Relaxed structures from a DFT study of the etch step (*O)SiF3 + H2O(g) → *OH + SiF3(OH)(g) (H2O breaking the last Si-O back bond; once the site has reacted with 2 HF) on amorphous SiO2 with 4.1 OH per nm²

They can include metastable forms and reference structures, such as a clean host or a free molecule. Learned potentials proposed many of the starting structures, and made any amorphous part.

A slab (FH11O59Si29), relaxed in r2SCAN+rVV10 with the first 34 atoms held:
100
Lattice="12.0481 0 0 -0.1842 12.0409 0 0 0 22.5" pbc="T T F"
H 6.495 8.504 6
H 1.397 2.37 6.221
H 5.891 4.253 6.189
H 11.44 11.547 6.236
O 0.269 11.591 6.618
O 0.771 2.226 6.933
O 8.161 3.645 7.092
H 10.633 4.226 7.212
Si 6.606 3.958 7.436
Si 6.571 8.685 7.449
Si 0.771 0.764 7.654
O 7.192 10.182 7.744
H 2.94 4.14 7.884
Si 9.444 3.98 8.027
O 5.941 2.668 8.148
O 7.549 7.546 8.092
O 5.076 8.57 8.086
O 2.237 0.405 8.21
O 6.488 5.182 8.481
O 9.145 0.083 8.704
O 11.695 0.874 8.784
O 9.067 5.368 8.81
O 3.884 10.753 8.875
O 9.703 2.679 8.951
Si 7.654 6.183 8.968
Si 7.948 10.878 9.001
Si 3.326 0.06 9.347
Si 10.2 1.178 9.301
Si 4.285 9.267 9.312
O 8.806 9.659 9.647
O 2.968 8.441 9.835
O 6.863 11.426 10.101
O 5.329 9.28 10.562
O 2.308 11.819 10.685
Si 3.015 4.294 9.33
O 3.006 5.89 9.458
O 4.472 1.165 9.661
Si 5.367 2.516 9.673
O 4.387 3.75 9.987
O 1.811 3.586 10.155
O 7.309 6.437 10.525
Si 2.852 7.019 10.572
O 6.52 2.62 10.83
O 10.335 1.091 10.904
Si 9.201 9.47 11.212
O 1.411 6.781 11.282
O 11.727 3.269 11.539
O 10.687 9.994 11.492
O 4.14 7.023 11.57
Si 1.296 3.303 11.667
O 9.001 7.961 11.715
Si 7.102 11.48 11.704
O 9.034 3.169 11.79
Si 10.45 2.36 11.915
Si 4.962 8.397 11.91
Si 7.599 2.434 12.033
Si 7.654 7.081 11.959
Si 2.01 0.276 12.143
O 7.936 0.855 12.075
O 8.19 10.366 12.103
O 1.947 1.909 12.22
O 0.333 11.78 12.37
O 6.409 7.998 12.495
O 1.691 4.562 12.645
Si 1.176 6.112 12.746
O 5.854 11.273 12.71
O 3.954 9.243 12.845
Si 11.43 10.566 12.806
O 7.945 6.01 13.114
O 2.761 11.612 13.27
O 10.738 1.822 13.401
O 11.715 6.122 13.353
O 0.233 9.307 13.351
O 7.137 2.754 13.559
O 1.961 7.16 13.723
O 10.369 11.212 13.879
Si 3.36 10.261 13.956
Si 1.161 8.441 14.367
H 7.98 10.277 14.362
Si 5.956 11.221 14.359
Si 10.345 0.692 14.476
Si 8.254 6.305 14.697
O 9.693 7.087 14.781
O 7.141 10.213 14.834
O 6.257 0.68 14.912
O 8.802 0.974 14.868
Si 7.406 1.802 14.859
Si 11.202 6.559 14.857
O 2.27 9.489 14.884
O 4.569 10.655 14.936
H 7.044 8.158 15.178
O 8.364 4.866 15.406
O 7.119 7.216 15.382
O 0.129 7.756 15.415
O 11.331 0.924 15.736
O 11.203 5.29 15.873
H 9.084 4.739 16.03
H -0.053 4.765 16.001
F 7.286 2.607 16.193
H 11.335 0.287 16.453

A slab (FH11O59Si29), relaxed in r2SCAN+rVV10 with the first 34 atoms held:
100
Lattice="12.0481 0 0 -0.1842 12.0409 0 0 0 25" pbc="T T F"
H 6.495 8.504 6
H 1.397 2.37 6.221
H 5.891 4.253 6.189
H 11.44 11.547 6.235
O 0.269 11.591 6.618
O 0.771 2.226 6.933
O 8.161 3.645 7.092
H 10.633 4.226 7.212
Si 6.606 3.958 7.436
Si 6.571 8.685 7.449
Si 0.771 0.764 7.654
O 7.192 10.182 7.744
H 2.94 4.14 7.884
Si 9.444 3.98 8.027
O 5.941 2.668 8.148
O 7.549 7.546 8.092
O 5.076 8.57 8.086
O 2.237 0.405 8.21
O 6.488 5.182 8.481
O 9.145 0.083 8.704
O 11.695 0.874 8.784
O 9.067 5.368 8.81
O 3.884 10.753 8.875
O 9.703 2.679 8.951
Si 7.654 6.183 8.968
Si 7.948 10.878 9.001
Si 3.326 0.06 9.347
Si 10.2 1.178 9.301
Si 4.285 9.267 9.312
O 8.806 9.659 9.647
O 2.968 8.441 9.835
O 6.863 11.426 10.101
O 5.329 9.28 10.562
O 2.308 11.819 10.685
Si 3.014 4.294 9.33
O 3.005 5.89 9.459
O 4.472 1.165 9.661
Si 5.367 2.516 9.672
O 4.386 3.75 9.987
O 1.809 3.585 10.154
O 7.307 6.44 10.523
Si 2.851 7.019 10.573
O 6.521 2.62 10.828
O 10.338 1.094 10.904
Si 9.201 9.471 11.212
O 1.41 6.784 11.286
O 11.727 3.273 11.543
O 10.686 9.998 11.491
O 4.14 7.024 11.57
Si 1.297 3.305 11.668
O 9.002 7.961 11.715
Si 7.103 11.481 11.704
O 9.034 3.17 11.793
Si 10.45 2.362 11.917
Si 4.964 8.397 11.911
Si 7.599 2.433 12.031
Si 7.655 7.082 11.957
Si 2.012 0.278 12.143
O 7.94 0.855 12.07
O 8.189 10.364 12.104
O 1.947 1.911 12.219
O 0.335 11.78 12.373
O 6.41 7.994 12.498
O 1.696 4.563 12.644
Si 1.179 6.112 12.75
O 5.858 11.275 12.714
O 3.957 9.243 12.846
Si 11.43 10.568 12.806
O 7.952 6.001 13.101
O 0.231 9.305 13.348
O 2.767 11.616 13.268
O 10.741 1.821 13.401
O 11.721 6.118 13.362
O 7.129 2.749 13.556
O 1.963 7.163 13.725
O 10.368 11.213 13.879
Si 3.363 10.264 13.955
Si 1.162 8.445 14.365
H 7.981 10.271 14.369
Si 5.959 11.22 14.364
Si 10.344 0.693 14.476
Si 8.273 6.268 14.683
O 9.697 7.076 14.783
O 7.141 10.21 14.84
O 6.257 0.678 14.919
O 8.8 0.977 14.865
Si 7.404 1.803 14.859
Si 11.211 6.559 14.866
O 2.27 9.495 14.881
O 4.571 10.654 14.937
H 7.043 8.088 15.214
O 8.42 4.81 15.346
O 7.126 7.144 15.399
O 0.132 7.763 15.418
O 11.327 0.918 15.74
O 11.224 5.3 15.893
H 9.086 4.705 16.031
H -0.011 4.824 16.071
F 7.279 2.611 16.191
H 11.35 0.264 16.439

A slab (F2H12O59Si29), relaxed in r2SCAN+rVV10 with the first 34 atoms held:
102
Lattice="12.0481 0 0 -0.1842 12.0409 0 0 0 25" pbc="T T F"
H 6.495 8.504 6
H 1.397 2.37 6.221
H 5.891 4.253 6.189
H 11.44 11.547 6.235
O 0.269 11.591 6.618
O 0.771 2.226 6.933
O 8.161 3.645 7.092
H 10.633 4.226 7.212
Si 6.606 3.958 7.436
Si 6.571 8.685 7.449
Si 0.771 0.764 7.654
O 7.192 10.182 7.744
H 2.94 4.14 7.884
Si 9.444 3.98 8.027
O 5.941 2.668 8.148
O 7.549 7.546 8.092
O 5.076 8.57 8.086
O 2.237 0.405 8.21
O 6.488 5.182 8.481
O 9.145 0.083 8.704
O 11.695 0.874 8.784
O 9.067 5.368 8.81
O 3.884 10.753 8.875
O 9.703 2.679 8.951
Si 7.654 6.183 8.968
Si 7.948 10.878 9.001
Si 3.326 0.06 9.347
Si 10.2 1.178 9.301
Si 4.285 9.267 9.312
O 8.806 9.659 9.647
O 2.968 8.441 9.835
O 6.863 11.426 10.101
O 5.329 9.28 10.562
O 2.308 11.819 10.685
Si 2.951 4.266 9.352
O 2.987 5.866 9.495
Si 5.348 2.512 9.644
O 4.48 1.146 9.655
O 4.317 3.697 10.001
O 1.712 3.591 10.184
O 7.345 6.469 10.53
O 6.605 2.643 10.641
Si 2.868 7.02 10.585
O 10.256 1.039 10.904
Si 9.274 9.531 11.196
O 1.454 6.794 11.343
O 10.825 9.884 11.39
O 4.165 7.045 11.576
Si 1.273 3.252 11.723
Si 7.161 11.555 11.713
O 11.713 3.064 11.785
O 9.001 8.052 11.764
O 9.037 3.141 11.906
Si 4.983 8.414 11.917
Si 10.364 2.198 12.041
Si 7.501 2.567 11.99
Si 7.706 7.11 11.956
Si 2.039 0.281 12.142
O 8.397 10.577 12.055
O 7.741 0.982 12.187
O 2.031 1.904 12.237
O 0.348 11.789 12.287
O 6.44 8.005 12.514
O 1.682 4.527 12.668
Si 11.644 10.418 12.67
Si 1.218 6.083 12.782
O 5.989 11.138 12.759
O 4.046 9.248 12.928
O 8.029 6.037 13.095
O 0.618 9.23 13.064
O 6.678 3.247 13.181
O 11.742 6.146 13.347
O 2.765 11.602 13.271
O 10.418 1.485 13.487
O 2.04 7.05 13.822
H 7.194 3.625 13.916
O 10.685 10.867 13.903
H 6.926 8.968 13.983
Si 3.426 10.311 13.992
Si 1.29 8.428 14.309
Si 6.135 10.952 14.383
Si 10.79 0.328 14.544
Si 8.317 6.064 14.694
O 6.989 9.609 14.712
Si 11.318 6.543 14.889
O 2.362 9.482 14.916
O 4.617 10.844 14.938
O 8.312 4.478 15.046
O 9.738 6.8 14.961
O 7.04 0.157 15.106
O 0.162 0.761 15.199
O 0.096 7.912 15.283
O 7.173 6.817 15.543
O 9.645 0.267 15.686
H 7.212 7.772 15.675
H 0.522 0.226 15.91
H 8.357 4.151 15.948
O 11.629 5.342 15.928
H 0.472 5.001 16.021
Si 8.159 0.547 16.18
F 7.991 2.08 16.516
F 7.735 11.812 17.523

A slab (F2H12O59Si29), relaxed in r2SCAN+rVV10 with the first 34 atoms held:
102
Lattice="12.0481 0 0 -0.1842 12.0409 0 0 0 25" pbc="T T F"
H 6.495 8.504 6
H 1.397 2.37 6.221
H 5.891 4.253 6.189
H 11.44 11.547 6.235
O 0.269 11.591 6.618
O 0.771 2.226 6.933
O 8.161 3.645 7.092
H 10.633 4.226 7.212
Si 6.606 3.958 7.436
Si 6.571 8.685 7.449
Si 0.771 0.764 7.654
O 7.192 10.182 7.744
H 2.94 4.14 7.884
Si 9.444 3.98 8.027
O 5.941 2.668 8.148
O 7.549 7.546 8.092
O 5.076 8.57 8.086
O 2.237 0.405 8.21
O 6.488 5.182 8.481
O 9.145 0.083 8.704
O 11.695 0.874 8.784
O 9.067 5.368 8.81
O 3.884 10.753 8.875
O 9.703 2.679 8.951
Si 7.654 6.183 8.968
Si 7.948 10.878 9.001
Si 3.326 0.06 9.347
Si 10.2 1.178 9.301
Si 4.285 9.267 9.312
O 8.806 9.659 9.647
O 2.968 8.441 9.835
O 6.863 11.426 10.101
O 5.329 9.28 10.562
O 2.308 11.819 10.685
Si 2.947 4.271 9.351
O 2.976 5.869 9.491
Si 5.345 2.519 9.647
O 4.483 1.15 9.661
O 4.318 3.705 10
O 1.719 3.583 10.189
O 7.342 6.439 10.536
Si 2.87 7.021 10.589
O 6.576 2.673 10.697
O 10.271 1.038 10.903
Si 9.262 9.497 11.197
O 1.457 6.785 11.348
O 10.811 9.873 11.395
O 4.172 7.036 11.568
Si 1.279 3.248 11.727
O 9.008 8.006 11.73
Si 7.147 11.509 11.71
O 11.717 3.068 11.79
O 9.043 3.134 11.898
Si 4.985 8.414 11.917
Si 10.379 2.191 12.042
Si 7.54 2.512 11.982
Si 7.675 7.116 11.963
Si 2.043 0.267 12.148
O 8.357 10.514 12.066
O 7.802 0.936 12.155
O 2.025 1.892 12.244
O 0.358 11.758 12.304
O 6.44 8.045 12.482
O 1.683 4.52 12.676
Si 11.646 10.385 12.672
O 5.926 11.208 12.734
Si 1.226 6.08 12.793
O 3.998 9.245 12.884
O 0.61 9.193 13.073
O 7.947 6.082 13.16
O 6.815 3.052 13.329
O 2.782 11.607 13.278
O 11.753 6.151 13.362
O 10.422 1.476 13.486
O 2.066 7.039 13.82
O 10.684 10.832 13.903
Si 3.429 10.289 13.978
Si 1.315 8.409 14.317
Si 6.016 11.365 14.373
Si 10.737 0.287 14.537
Si 8.22 6.491 14.728
O 6.291 0.884 14.779
Si 6.695 2.43 14.804
Si 11.229 6.648 14.841
O 9.716 7.147 14.778
O 2.365 9.48 14.916
O 4.624 10.779 14.934
O 7.22 10.494 14.994
H 7.215 8.487 15.123
H 8.052 10.958 15.218
O 0.06 0.752 15.276
O 7.153 7.539 15.309
O 0.145 7.889 15.315
O 9.482 0.113 15.566
F 8.082 2.468 15.58
F 5.648 3.235 15.634
O 8.136 5.128 15.591
H 9.06 0.93 15.861
O 11.239 5.413 15.902
H 0.409 0.192 15.973
H 8.95 4.82 15.998
H -0.002 4.918 16.053

A slab (F2H12O59Si29), relaxed in r2SCAN+rVV10 with the first 34 atoms held:
102
Lattice="12.0481 0 0 -0.1842 12.0409 0 0 0 25" pbc="T T F"
H 6.495 8.504 6
H 1.397 2.37 6.221
H 5.891 4.253 6.189
H 11.44 11.547 6.235
O 0.269 11.591 6.618
O 0.771 2.226 6.933
O 8.161 3.645 7.092
H 10.633 4.226 7.212
Si 6.606 3.958 7.436
Si 6.571 8.685 7.449
Si 0.771 0.764 7.654
O 7.192 10.182 7.744
H 2.94 4.14 7.884
Si 9.444 3.98 8.027
O 5.941 2.668 8.148
O 7.549 7.546 8.092
O 5.076 8.57 8.086
O 2.237 0.405 8.21
O 6.488 5.182 8.481
O 9.145 0.083 8.704
O 11.695 0.874 8.784
O 9.067 5.368 8.81
O 3.884 10.753 8.875
O 9.703 2.679 8.951
Si 7.654 6.183 8.968
Si 7.948 10.878 9.001
Si 3.326 0.06 9.347
Si 10.2 1.178 9.301
Si 4.285 9.267 9.312
O 8.806 9.659 9.647
O 2.968 8.441 9.835
O 6.863 11.426 10.101
O 5.329 9.28 10.562
O 2.308 11.819 10.685
Si 2.951 4.265 9.352
O 2.965 5.864 9.492
Si 5.349 2.515 9.646
O 4.478 1.15 9.658
O 4.323 3.705 9.999
O 1.724 3.573 10.189
O 7.356 6.474 10.525
O 6.604 2.64 10.647
Si 2.864 7.019 10.585
O 10.262 1.034 10.905
Si 9.273 9.533 11.195
O 1.452 6.795 11.351
O 10.821 9.91 11.388
O 4.168 7.03 11.563
Si 1.286 3.241 11.728
Si 7.157 11.56 11.707
O 11.726 3.051 11.787
O 9.007 8.058 11.771
O 9.048 3.141 11.902
Si 4.993 8.397 11.911
Si 10.372 2.196 12.038
Si 7.511 2.571 11.991
Si 7.698 7.121 11.954
O 8.382 10.566 12.07
Si 2.067 0.271 12.157
O 7.758 0.982 12.181
O 2.047 1.895 12.251
O 0.377 11.778 12.34
O 6.437 7.998 12.501
O 1.684 4.523 12.669
Si 11.64 10.416 12.68
Si 1.215 6.077 12.787
O 5.979 11.163 12.756
O 4.024 9.229 12.896
O 8.04 6.032 13.073
O 0.591 9.214 13.078
O 6.697 3.246 13.189
O 2.816 11.599 13.279
O 11.74 6.142 13.356
O 10.423 1.484 13.486
O 2.038 7.043 13.828
H 7.2 3.651 13.917
O 10.645 10.857 13.895
Si 3.445 10.277 13.984
Si 1.287 8.418 14.316
H 7.989 9.81 14.311
Si 6.141 11.033 14.378
Si 10.721 0.315 14.55
Si 8.279 6.137 14.676
O 7.149 9.812 14.788
Si 11.293 6.553 14.887
O 9.719 6.851 14.933
O 2.361 9.476 14.909
O 4.665 10.73 14.947
O 6.89 0.356 15.05
O 8.244 4.569 15.101
O 0.049 0.725 15.3
O 0.097 7.903 15.297
H 7.051 7.909 15.336
O 7.136 6.952 15.46
O 9.494 0.227 15.603
O 11.561 5.349 15.936
H 0.358 0.179 16.026
H 8.312 4.271 16.01
Si 8.046 0.644 16.126
H 0.408 5.051 16.104
F 8.014 2.179 16.482
F 7.574 11.915 17.463

A slab (F3H13O59Si29), relaxed in r2SCAN+rVV10 with the first 34 atoms held:
104
Lattice="12.0481 0 0 -0.1842 12.0409 0 0 0 25" pbc="T T F"
H 6.495 8.504 6
H 1.397 2.37 6.221
H 5.891 4.253 6.189
H 11.44 11.547 6.235
O 0.269 11.591 6.618
O 0.771 2.226 6.933
O 8.161 3.645 7.092
H 10.633 4.226 7.212
Si 6.606 3.958 7.436
Si 6.571 8.685 7.449
Si 0.771 0.764 7.654
O 7.192 10.182 7.744
H 2.94 4.14 7.884
Si 9.444 3.98 8.027
O 5.941 2.668 8.148
O 7.549 7.546 8.092
O 5.076 8.57 8.086
O 2.237 0.405 8.21
O 6.488 5.182 8.481
O 9.145 0.083 8.704
O 11.695 0.874 8.784
O 9.067 5.368 8.81
O 3.884 10.753 8.875
O 9.703 2.679 8.951
Si 7.654 6.183 8.968
Si 7.948 10.878 9.001
Si 3.326 0.06 9.347
Si 10.2 1.178 9.301
Si 4.285 9.267 9.312
O 8.806 9.659 9.647
O 2.968 8.441 9.835
O 6.863 11.426 10.101
O 5.329 9.28 10.562
O 2.308 11.819 10.685
Si 2.945 4.269 9.351
O 2.969 5.867 9.495
Si 5.347 2.52 9.65
O 4.481 1.15 9.66
O 4.315 3.705 9.998
O 1.715 3.58 10.188
O 7.343 6.471 10.524
Si 2.87 7.022 10.59
O 6.578 2.673 10.69
O 10.268 1.044 10.905
Si 9.271 9.522 11.195
O 1.457 6.795 11.353
O 10.82 9.898 11.385
O 4.173 7.037 11.568
Si 1.283 3.247 11.729
Si 7.148 11.527 11.709
O 11.721 3.061 11.8
O 9.014 8.038 11.751
O 9.043 3.144 11.912
Si 7.689 7.13 11.949
Si 4.992 8.411 11.919
Si 10.372 2.197 12.044
Si 7.524 2.538 12
O 7.777 0.957 12.143
O 8.379 10.548 12.065
Si 2.058 0.272 12.152
O 2.039 1.897 12.246
O 0.366 11.779 12.322
O 6.44 8.019 12.502
O 1.69 4.524 12.671
Si 11.647 10.407 12.668
O 5.956 11.174 12.75
Si 1.219 6.078 12.789
O 4.01 9.236 12.896
O 8.008 6.036 13.076
O 0.605 9.21 13.065
O 6.757 3.062 13.322
O 2.797 11.604 13.278
O 11.742 6.138 13.351
O 10.412 1.477 13.489
O 2.041 7.04 13.832
H 7.227 3.65 13.947
O 10.67 10.851 13.898
Si 3.444 10.289 13.987
Si 1.292 8.42 14.313
H 6.58 1.449 14.397
Si 6.1 11.228 14.398
Si 10.756 0.308 14.538
Si 8.243 6.213 14.676
O 6.712 0.648 14.932
Si 11.294 6.552 14.882
O 9.72 6.839 14.929
O 2.359 9.48 14.91
O 7.167 10.124 14.946
O 4.645 10.772 14.941
H 8.087 10.412 14.968
O 8.096 4.664 15.155
O 0.08 0.762 15.271
O 0.092 7.908 15.285
H 7.133 8.095 15.269
O 7.15 7.136 15.406
O 9.53 0.173 15.606
O 11.566 5.351 15.934
H 0.423 0.237 15.996
H 8.263 4.365 16.05
H 0.414 5.061 16.111
F 8.363 2.3 16.659
Si 8.905 0.846 16.912
F 7.599 11.992 17.522
F 10.031 0.993 17.999

A slab (F3H13O59Si29), relaxed in r2SCAN+rVV10 with the first 34 atoms held:
104
Lattice="12.0481 0 0 -0.1842 12.0409 0 0 0 25" pbc="T T F"
H 6.495 8.504 6
H 1.397 2.37 6.221
H 5.891 4.253 6.189
H 11.44 11.547 6.235
O 0.269 11.591 6.618
O 0.771 2.226 6.933
O 8.161 3.645 7.092
H 10.633 4.226 7.212
Si 6.606 3.958 7.436
Si 6.571 8.685 7.449
Si 0.771 0.764 7.654
O 7.192 10.182 7.744
H 2.94 4.14 7.884
Si 9.444 3.98 8.027
O 5.941 2.668 8.148
O 7.549 7.546 8.092
O 5.076 8.57 8.086
O 2.237 0.405 8.21
O 6.488 5.182 8.481
O 9.145 0.083 8.704
O 11.695 0.874 8.784
O 9.067 5.368 8.81
O 3.884 10.753 8.875
O 9.703 2.679 8.951
Si 7.654 6.183 8.968
Si 7.948 10.878 9.001
Si 3.326 0.06 9.347
Si 10.2 1.178 9.301
Si 4.285 9.267 9.312
O 8.806 9.659 9.647
O 2.968 8.441 9.835
O 6.863 11.426 10.101
O 5.329 9.28 10.562
O 2.308 11.819 10.685
Si 2.947 4.269 9.35
O 2.967 5.866 9.496
Si 5.346 2.519 9.648
O 4.479 1.151 9.66
O 4.318 3.707 9.997
O 1.719 3.57 10.181
O 7.345 6.468 10.526
Si 2.867 7.022 10.591
O 6.578 2.668 10.686
O 10.268 1.049 10.906
Si 9.268 9.523 11.197
O 1.454 6.793 11.353
O 10.814 9.904 11.396
O 4.171 7.037 11.569
Si 1.284 3.246 11.722
Si 7.146 11.53 11.709
O 11.721 3.072 11.79
O 9.014 8.038 11.751
O 9.037 3.155 11.9
Si 4.99 8.411 11.92
Si 10.369 2.212 12.035
Si 7.523 2.539 11.996
Si 7.69 7.13 11.95
O 7.784 0.959 12.142
O 8.371 10.545 12.066
Si 2.056 0.267 12.153
O 2.03 1.894 12.253
O 0.363 11.779 12.319
O 6.439 8.015 12.503
O 1.696 4.521 12.662
Si 11.636 10.416 12.682
O 5.952 11.184 12.747
Si 1.217 6.072 12.788
O 4.012 9.238 12.896
O 8.018 6.041 13.081
O 0.583 9.216 13.089
O 6.751 3.06 13.315
O 11.73 6.121 13.334
O 2.795 11.599 13.278
O 10.411 1.516 13.493
O 2.026 7.043 13.829
H 7.212 3.656 13.94
O 10.653 10.879 13.899
Si 3.44 10.284 13.992
Si 1.284 8.42 14.325
H 6.574 1.451 14.395
Si 6.095 11.231 14.395
Si 10.755 0.333 14.537
Si 8.246 6.207 14.682
O 6.701 0.651 14.933
Si 11.321 6.526 14.871
O 2.365 9.467 14.913
O 7.171 10.13 14.937
H 8.092 10.417 14.939
O 4.645 10.766 14.942
O 9.741 6.78 14.955
O 8.055 4.66 15.156
O 0.111 0.624 15.288
O 0.083 7.896 15.296
H 7.156 8.111 15.266
O 7.177 7.154 15.416
H 0.37 1.53 15.468
O 9.522 0.24 15.597
O 11.769 5.292 15.831
H 8.122 4.365 16.065
F 8.268 2.306 16.669
H 0.055 5.505 16.704
Si 8.874 0.873 16.908
F 7.609 11.968 17.517
F 9.988 1.08 17.997

A slab (F3H13O59Si29), relaxed in r2SCAN+rVV10 with the first 34 atoms held:
104
Lattice="12.0481 0 0 -0.1842 12.0409 0 0 0 25" pbc="T T F"
H 6.495 8.504 6
H 1.397 2.37 6.221
H 5.891 4.253 6.189
H 11.44 11.547 6.235
O 0.269 11.591 6.618
O 0.771 2.226 6.933
O 8.161 3.645 7.092
H 10.633 4.226 7.212
Si 6.606 3.958 7.436
Si 6.571 8.685 7.449
Si 0.771 0.764 7.654
O 7.192 10.182 7.744
H 2.94 4.14 7.884
Si 9.444 3.98 8.027
O 5.941 2.668 8.148
O 7.549 7.546 8.092
O 5.076 8.57 8.086
O 2.237 0.405 8.21
O 6.488 5.182 8.481
O 9.145 0.083 8.704
O 11.695 0.874 8.784
O 9.067 5.368 8.81
O 3.884 10.753 8.875
O 9.703 2.679 8.951
Si 7.654 6.183 8.968
Si 7.948 10.878 9.001
Si 3.326 0.06 9.347
Si 10.2 1.178 9.301
Si 4.285 9.267 9.312
O 8.806 9.659 9.647
O 2.968 8.441 9.835
O 6.863 11.426 10.101
O 5.329 9.28 10.562
O 2.308 11.819 10.685
Si 2.946 4.269 9.351
O 2.965 5.866 9.497
Si 5.346 2.52 9.649
O 4.479 1.152 9.659
O 4.317 3.707 9.997
O 1.718 3.572 10.184
O 7.344 6.469 10.525
Si 2.868 7.023 10.592
O 6.576 2.669 10.688
O 10.268 1.048 10.906
Si 9.269 9.521 11.196
O 1.455 6.794 11.355
O 10.817 9.899 11.392
O 4.172 7.037 11.569
Si 1.282 3.247 11.724
Si 7.148 11.528 11.709
O 11.719 3.071 11.793
O 9.014 8.037 11.752
O 9.036 3.154 11.903
Si 4.99 8.411 11.92
Si 10.367 2.21 12.037
Si 7.522 2.537 11.997
Si 7.689 7.13 11.95
O 7.783 0.958 12.141
O 8.375 10.546 12.064
Si 2.056 0.267 12.154
O 2.028 1.894 12.255
O 0.365 11.775 12.318
O 6.438 8.016 12.504
O 1.692 4.521 12.666
Si 11.639 10.411 12.677
O 5.955 11.181 12.749
Si 1.217 6.075 12.79
O 4.01 9.238 12.894
O 8.014 6.038 13.079
O 0.587 9.211 13.084
O 6.75 3.055 13.319
O 11.734 6.13 13.343
O 2.798 11.602 13.278
O 10.409 1.509 13.493
O 2.032 7.041 13.833
H 7.21 3.652 13.944
O 10.656 10.871 13.895
Si 3.441 10.287 13.99
Si 1.289 8.422 14.323
H 6.576 1.451 14.397
Si 6.099 11.23 14.397
Si 10.758 0.324 14.533
Si 8.244 6.204 14.68
O 6.703 0.651 14.934
Si 11.321 6.533 14.882
O 9.74 6.772 14.95
O 2.365 9.471 14.912
O 7.175 10.131 14.942
O 4.648 10.765 14.94
H 8.091 10.43 14.972
O 8.052 4.659 15.156
O 0.118 0.615 15.276
O 0.094 7.898 15.3
H 7.159 8.111 15.264
O 7.178 7.154 15.413
H 0.365 1.522 15.468
O 9.527 0.23 15.597
O 11.726 5.321 15.889
H 8.142 4.367 16.065
H 0.344 5.506 16.552
F 8.294 2.308 16.666
Si 8.894 0.873 16.91
F 7.625 11.977 17.526
F 10.017 1.075 17.99

A slab (F3H13O59Si29), relaxed in r2SCAN+rVV10 with the first 34 atoms held:
104
Lattice="12.0481 0 0 -0.1842 12.0409 0 0 0 27.5" pbc="T T F"
H 6.495 8.504 6
H 1.397 2.37 6.221
H 5.891 4.253 6.189
H 11.44 11.547 6.235
O 0.269 11.591 6.618
O 0.771 2.226 6.933
O 8.161 3.645 7.092
H 10.633 4.226 7.212
Si 6.606 3.958 7.436
Si 6.571 8.685 7.449
Si 0.771 0.764 7.654
O 7.192 10.182 7.743
H 2.94 4.14 7.884
Si 9.444 3.98 8.027
O 5.941 2.668 8.148
O 7.549 7.546 8.092
O 5.076 8.57 8.086
O 2.237 0.405 8.21
O 6.488 5.182 8.481
O 9.145 0.083 8.704
O 11.695 0.874 8.784
O 9.067 5.368 8.81
O 3.884 10.753 8.875
O 9.703 2.679 8.951
Si 7.654 6.183 8.968
Si 7.948 10.878 9
Si 3.326 0.06 9.347
Si 10.2 1.178 9.301
Si 4.285 9.267 9.312
O 8.806 9.659 9.647
O 2.968 8.441 9.835
O 6.863 11.426 10.101
O 5.329 9.28 10.562
O 2.308 11.819 10.685
Si 2.945 4.269 9.351
O 2.97 5.867 9.495
Si 5.347 2.519 9.65
O 4.481 1.15 9.66
O 4.315 3.704 9.998
O 1.714 3.581 10.188
O 7.343 6.471 10.524
Si 2.87 7.022 10.59
O 6.578 2.673 10.69
O 10.268 1.044 10.905
Si 9.271 9.522 11.195
O 1.457 6.795 11.353
O 10.82 9.898 11.385
O 4.173 7.037 11.569
Si 1.283 3.247 11.729
Si 7.149 11.527 11.709
O 11.721 3.062 11.801
O 9.014 8.038 11.751
O 9.042 3.145 11.911
Si 7.689 7.131 11.949
Si 4.992 8.411 11.919
Si 10.372 2.198 12.043
Si 7.524 2.538 12
O 7.777 0.957 12.143
O 8.379 10.549 12.064
Si 2.058 0.273 12.152
O 2.04 1.897 12.245
O 0.366 11.78 12.322
O 6.44 8.02 12.502
O 1.691 4.524 12.671
Si 11.647 10.407 12.668
Si 1.219 6.078 12.789
O 5.957 11.175 12.75
O 4.01 9.237 12.895
O 8.007 6.036 13.077
O 0.605 9.212 13.066
O 6.757 3.06 13.323
O 2.797 11.604 13.278
O 11.742 6.139 13.351
O 10.411 1.479 13.489
O 2.041 7.041 13.832
H 7.226 3.65 13.947
O 10.67 10.852 13.897
Si 3.444 10.289 13.986
Si 1.292 8.42 14.313
H 6.582 1.449 14.398
Si 6.1 11.229 14.398
Si 10.754 0.309 14.537
Si 8.242 6.215 14.677
O 6.712 0.648 14.933
Si 11.295 6.551 14.882
O 9.721 6.836 14.929
O 2.359 9.481 14.91
O 7.169 10.125 14.947
O 4.645 10.772 14.941
H 8.087 10.416 14.974
O 8.089 4.668 15.159
O 0.076 0.763 15.274
O 0.094 7.907 15.286
H 7.135 8.102 15.265
O 7.152 7.144 15.405
O 9.526 0.172 15.603
O 11.568 5.35 15.934
H 0.416 0.237 16
H 8.262 4.37 16.053
H 0.418 5.086 16.136
F 8.361 2.298 16.662
Si 8.906 0.845 16.911
F 7.603 11.988 17.525
F 10.035 0.991 17.995
